Relaxed structures from a DFT study of atomic Si adsorbed on Co/Si-terminated CoSi(100) precovered with 7.7 O per nm²

They can include metastable forms and reference structures, such as a clean host or a free molecule. Learned potentials proposed many of the starting structures, and made any amorphous part.

A slab (Co48O9Si49), relaxed in rev-vdW-DF2 with the first 48 atoms held:
106
Lattice="12.4992 0 0 -3.1248 9.3744 0 0 0 22.5" pbc="T T F"
Co 0 2.219 6
Co 6.25 2.219 6
Co 3.125 5.344 6
Co 9.374 5.344 6
Co 0 8.469 6
Co 6.25 8.469 6
Si 0.983 0 6.055
Si 7.232 0 6.055
Si 4.107 3.125 6.055
Si 10.357 3.125 6.055
Si 0.983 6.25 6.055
Si 7.232 6.25 6.055
Si 4.687 0.58 6.874
Si 10.937 0.58 6.874
Co 2.468 1.562 6.929
Co 8.718 1.562 6.929
Si 1.562 3.704 6.874
Si 7.812 3.704 6.874
Co -0.657 4.687 6.929
Co 5.593 4.687 6.929
Si -1.562 6.829 6.874
Si 4.687 6.829 6.874
Co 2.468 7.812 6.929
Co 8.718 7.812 6.929
Co 4.687 2.468 8.21
Co 10.937 2.468 8.21
Co 1.562 5.593 8.21
Co 7.812 5.593 8.21
Co -1.562 8.718 8.21
Co 4.687 8.718 8.21
Si 0.58 1.562 8.264
Si 6.829 1.562 8.264
Si 3.704 4.687 8.264
Si 9.954 4.687 8.264
Si 0.58 7.812 8.264
Si 6.829 7.812 8.264
Co 5.344 0 9.139
Co 11.594 0 9.139
Si 3.125 0.983 9.084
Si 9.374 0.983 9.084
Co 2.219 3.125 9.139
Co 8.469 3.125 9.139
Si 0 4.107 9.084
Si 6.25 4.107 9.084
Co -0.906 6.25 9.139
Co 5.344 6.25 9.139
Si 3.125 7.232 9.084
Si 9.374 7.232 9.084
Si 0.972 0.036 10.447
Co -0.018 2.236 10.402
Co 6.286 2.216 10.419
Co 3.147 5.356 10.45
Co 9.389 5.352 10.402
Co 0.023 8.479 10.386
Co 6.252 8.502 10.392
Si 7.233 0.002 10.53
Si 4.122 3.108 10.462
Si 10.343 3.111 10.528
Si 0.976 6.245 10.491
Si 7.25 6.293 10.476
Si 4.702 0.566 11.292
Si 10.879 0.57 11.345
Co 2.477 1.581 11.315
Si 1.522 3.711 11.273
Si 7.827 3.71 11.303
Co 5.608 4.691 11.299
Si -1.582 6.832 11.255
Si 4.763 6.825 11.3
Co -0.703 4.664 11.384
Co 2.462 7.784 11.368
Co 8.646 7.852 11.402
Co 8.707 1.558 11.523
Co -1.521 8.761 12.48
Co 4.693 2.433 12.614
Co 1.513 5.581 12.618
Co 7.965 5.642 12.593
Co 4.551 8.561 12.614
Co 11.069 2.46 12.708
Si 3.743 4.691 12.732
Si 0.553 7.864 12.666
Si 0.785 1.596 12.85
Si 9.986 4.71 12.924
Si 6.789 1.45 12.96
Si 6.152 3.926 13.338
Si 7.107 7.722 13.286
Co 2.262 3.256 13.416
Co -0.966 6.439 13.415
Co 11.726 0.247 13.477
Si 3.153 0.953 13.548
Si 9.56 7.343 13.508
Co 5.166 0.015 13.577
Co 8.279 3.372 13.585
Si -0.177 4.134 13.609
Co 5.65 6.096 13.577
Si 9.193 1.051 13.722
Si 3.034 7.145 13.651
O 5.954 8.77 14.048
O 3.889 5.74 14.193
O 10.615 1.519 14.414
O 1.803 1.609 14.412
O 1.219 4.493 14.411
O -1.497 4.838 14.443
O 7.815 1.684 14.48
O 8.349 7.991 14.553
Si 7.439 5.212 14.841
O 2.274 7.974 14.823

A slab (Co48O9Si49), relaxed in rev-vdW-DF2 with the first 48 atoms held:
106
Lattice="12.4992 0 0 -3.1248 9.3744 0 0 0 22.5" pbc="T T F"
Co 0 2.219 6
Co 6.25 2.219 6
Co 3.125 5.344 6
Co 9.374 5.344 6
Co 0 8.469 6
Co 6.25 8.469 6
Si 0.983 0 6.055
Si 7.232 0 6.055
Si 4.107 3.125 6.055
Si 10.357 3.125 6.055
Si 0.983 6.25 6.055
Si 7.232 6.25 6.055
Si 4.687 0.58 6.874
Si 10.937 0.58 6.874
Co 2.468 1.562 6.929
Co 8.718 1.562 6.929
Si 1.562 3.704 6.874
Si 7.812 3.704 6.874
Co -0.657 4.687 6.929
Co 5.593 4.687 6.929
Si -1.562 6.829 6.874
Si 4.687 6.829 6.874
Co 2.468 7.812 6.929
Co 8.718 7.812 6.929
Co 4.687 2.468 8.21
Co 10.937 2.468 8.21
Co 1.562 5.593 8.21
Co 7.812 5.593 8.21
Co -1.562 8.718 8.21
Co 4.687 8.718 8.21
Si 0.58 1.562 8.264
Si 6.829 1.562 8.264
Si 3.704 4.687 8.264
Si 9.954 4.687 8.264
Si 0.58 7.812 8.264
Si 6.829 7.812 8.264
Co 5.344 0 9.139
Co 11.594 0 9.139
Si 3.125 0.983 9.084
Si 9.374 0.983 9.084
Co 2.219 3.125 9.139
Co 8.469 3.125 9.139
Si 0 4.107 9.084
Si 6.25 4.107 9.084
Co -0.906 6.25 9.139
Co 5.344 6.25 9.139
Si 3.125 7.232 9.084
Si 9.374 7.232 9.084
Co -0.014 2.216 10.396
Co 6.264 2.21 10.393
Co 3.125 5.347 10.362
Co 9.376 5.357 10.434
Si 0.987 6.23 10.437
Co 6.291 8.515 10.384
Si 0.972 0.038 10.538
Si 7.25 0.018 10.507
Si 4.097 3.051 10.486
Si 10.354 3.105 10.515
Si 7.237 6.327 10.459
Co 0.019 8.508 10.463
Si 4.734 0.55 11.335
Si 10.937 0.579 11.345
Si 7.8 3.725 11.282
Co 5.597 4.624 11.258
Co -0.685 4.67 11.317
Si -1.541 6.797 11.285
Si 4.784 6.81 11.276
Co 8.734 7.822 11.323
Co 8.692 1.564 11.428
Si 1.466 3.648 11.376
Co 2.48 7.787 11.358
Co 2.397 1.595 11.526
Si 3.697 4.696 12.454
Co 1.603 5.591 12.522
Co 7.719 5.71 12.525
Co 4.81 2.401 12.643
Co -1.605 8.594 12.593
Co 4.639 8.593 12.551
Co 10.881 2.513 12.687
Si 0.599 7.697 12.664
Si 9.941 4.732 12.79
Si 6.942 1.518 13.046
Co 11.631 0.127 13.398
Si 0.779 1.526 13.351
Co 8.396 3.317 13.44
Si 6.323 4.04 13.416
Co 5.262 5.986 13.466
Co -0.684 6.133 13.534
Si 9.304 7.276 13.532
Co 5.425 0.042 13.566
Si 3.287 1.098 13.621
Si 9.454 1.081 13.634
Si 3.216 7.031 13.552
Co 2.652 3.385 13.77
O -0.127 2.877 13.95
O 0.166 8.792 13.957
O 5.981 8.827 14.042
Si 6.802 7.365 14.052
Si 0.708 4.357 14.22
O 10.017 5.865 14.181
O 8.066 1.683 14.463
O 1.986 1.57 14.62
O 2.693 8.023 14.73
Si 4.159 4.564 14.849
O 8.243 7.843 14.787
O -0.149 5.323 15.168

A slab (Co48O9Si49), relaxed in rev-vdW-DF2 with the first 48 atoms held:
106
Lattice="12.4992 0 0 -3.1248 9.3744 0 0 0 22.5" pbc="T T F"
Co 0 2.219 6
Co 6.25 2.219 6
Co 3.125 5.344 6
Co 9.374 5.344 6
Co 0 8.469 6
Co 6.25 8.469 6
Si 0.983 0 6.055
Si 7.232 0 6.055
Si 4.107 3.125 6.055
Si 10.357 3.125 6.055
Si 0.983 6.25 6.055
Si 7.232 6.25 6.055
Si 4.687 0.58 6.874
Si 10.937 0.58 6.874
Co 2.468 1.562 6.929
Co 8.718 1.562 6.929
Si 1.562 3.704 6.874
Si 7.812 3.704 6.874
Co -0.657 4.687 6.929
Co 5.593 4.687 6.929
Si -1.562 6.829 6.874
Si 4.687 6.829 6.874
Co 2.468 7.812 6.929
Co 8.718 7.812 6.929
Co 4.687 2.468 8.21
Co 10.937 2.468 8.21
Co 1.562 5.593 8.21
Co 7.812 5.593 8.21
Co -1.562 8.718 8.21
Co 4.687 8.718 8.21
Si 0.58 1.562 8.264
Si 6.829 1.562 8.264
Si 3.704 4.687 8.264
Si 9.954 4.687 8.264
Si 0.58 7.812 8.264
Si 6.829 7.812 8.264
Co 5.344 0 9.139
Co 11.594 0 9.139
Si 3.125 0.983 9.084
Si 9.374 0.983 9.084
Co 2.219 3.125 9.139
Co 8.469 3.125 9.139
Si 0 4.107 9.084
Si 6.25 4.107 9.084
Co -0.906 6.25 9.139
Co 5.344 6.25 9.139
Si 3.125 7.232 9.084
Si 9.374 7.232 9.084
Si 0.976 0.043 10.436
Co 6.29 2.208 10.418
Co 0.003 2.251 10.406
Co 3.112 5.35 10.406
Co 9.372 5.329 10.41
Co 0.031 8.49 10.433
Co 6.252 8.516 10.367
Si 7.247 0.03 10.525
Si 4.117 3.084 10.466
Si 10.35 3.109 10.533
Si 0.976 6.245 10.519
Si 7.219 6.302 10.517
Si -1.6 6.824 11.241
Si 4.74 0.529 11.319
Si 1.529 3.741 11.289
Si 7.798 3.733 11.319
Co 5.611 4.638 11.253
Si 4.748 6.838 11.253
Co 8.686 7.835 11.27
Si 10.871 0.524 11.362
Co 2.482 1.568 11.362
Co -0.672 4.678 11.388
Co 2.451 7.769 11.42
Co 8.731 1.585 11.559
Co -1.614 8.718 12.457
Co 4.709 2.371 12.615
Si 3.756 4.732 12.625
Co 7.905 5.7 12.62
Co 4.647 8.63 12.575
Co 11.11 2.462 12.678
Co 1.583 5.645 12.732
Si 0.527 7.806 12.791
Si 0.768 1.581 12.86
Si 9.933 4.704 12.884
Si 6.847 1.532 12.976
Co 5.396 6.101 13.322
Co 11.701 0.225 13.447
Co 2.31 3.319 13.412
Si 6.026 3.982 13.431
Co -1.1 6.426 13.411
Si 9.359 7.318 13.432
Si 3.169 1.106 13.569
Co 8.224 3.42 13.573
Si -0.211 4.157 13.614
Si 3.333 7.026 13.64
Co 2.329 9.349 13.584
Si 9.211 1.085 13.776
Si 6.78 7.466 14.21
O 0.438 8.956 14.177
O 5.883 8.878 14.3
O 10.663 1.549 14.396
O 1.767 1.643 14.393
O 1.2 4.508 14.402
O -1.546 4.83 14.44
O 7.857 1.78 14.517
O 8.321 8.052 14.664
O 2.757 7.984 14.812
Si 7.395 5.151 14.962

A slab (Co48O9Si48), relaxed in rev-vdW-DF2 with the first 48 atoms held:
105
Lattice="12.4992 0 0 -3.1248 9.3744 0 0 0 22.5" pbc="T T F"
Co 0 2.219 6
Co 6.25 2.219 6
Co 3.125 5.344 6
Co 9.374 5.344 6
Co 0 8.469 6
Co 6.25 8.469 6
Si 0.983 0 6.055
Si 7.232 0 6.055
Si 4.107 3.125 6.055
Si 10.357 3.125 6.055
Si 0.983 6.25 6.055
Si 7.232 6.25 6.055
Si 4.687 0.58 6.874
Si 10.937 0.58 6.874
Co 2.468 1.562 6.929
Co 8.718 1.562 6.929
Si 1.562 3.704 6.874
Si 7.812 3.704 6.874
Co -0.657 4.687 6.929
Co 5.593 4.687 6.929
Si -1.562 6.829 6.874
Si 4.687 6.829 6.874
Co 2.468 7.812 6.929
Co 8.718 7.812 6.929
Co 4.687 2.468 8.21
Co 10.937 2.468 8.21
Co 1.562 5.593 8.21
Co 7.812 5.593 8.21
Co -1.562 8.718 8.21
Co 4.687 8.718 8.21
Si 0.58 1.562 8.264
Si 6.829 1.562 8.264
Si 3.704 4.687 8.264
Si 9.954 4.687 8.264
Si 0.58 7.812 8.264
Si 6.829 7.812 8.264
Co 5.344 0 9.139
Co 11.594 0 9.139
Si 3.125 0.983 9.084
Si 9.374 0.983 9.084
Co 2.219 3.125 9.139
Co 8.469 3.125 9.139
Si 0 4.107 9.084
Si 6.25 4.107 9.084
Co -0.906 6.25 9.139
Co 5.344 6.25 9.139
Si 3.125 7.232 9.084
Si 9.374 7.232 9.084
Co -0.014 2.237 10.402
Co 6.28 2.208 10.411
Co 3.143 5.364 10.446
Co 9.396 5.358 10.395
Co 0.024 8.488 10.39
Co 6.251 8.496 10.383
Si 0.974 0.038 10.454
Si 7.229 0.007 10.524
Si 4.125 3.114 10.473
Si 10.343 3.108 10.541
Si 0.974 6.248 10.497
Si 7.245 6.286 10.478
Si 4.706 0.597 11.3
Si 10.886 0.552 11.349
Co 2.484 1.588 11.322
Si 1.523 3.715 11.274
Si 7.811 3.7 11.283
Co 5.616 4.664 11.263
Si -1.576 6.833 11.256
Si 4.749 6.822 11.303
Co -0.707 4.666 11.394
Co 2.447 7.795 11.371
Co 8.658 7.843 11.386
Co 8.727 1.532 11.493
Co -1.521 8.759 12.491
Co 4.755 2.507 12.636
Co 1.529 5.58 12.624
Co 7.922 5.626 12.551
Co 4.536 8.601 12.596
Co 11.087 2.437 12.712
Si 0.558 7.887 12.676
Si 3.797 4.681 12.767
Si 0.792 1.585 12.867
Si 6.793 1.519 12.957
Si 9.96 4.745 12.952
Si 7.115 7.671 13.311
Co 2.268 3.276 13.414
Co 8.357 3.288 13.445
Co 5.509 6.193 13.397
Co -0.947 6.441 13.411
Co 11.736 0.211 13.482
Si 3.187 1.007 13.537
Si 6.321 4.133 13.453
Si 9.55 7.299 13.499
Co 5.184 0.054 13.567
Si -0.193 4.125 13.607
Si 3.033 7.134 13.645
Si 9.202 1.019 13.702
O 5.952 8.745 14.033
O 3.87 5.743 14.242
O 10.62 1.484 14.403
O 1.823 1.625 14.41
O 1.212 4.514 14.384
O 7.835 1.686 14.452
O -1.494 4.838 14.452
O 8.34 7.92 14.56
O 2.326 8.031 14.803
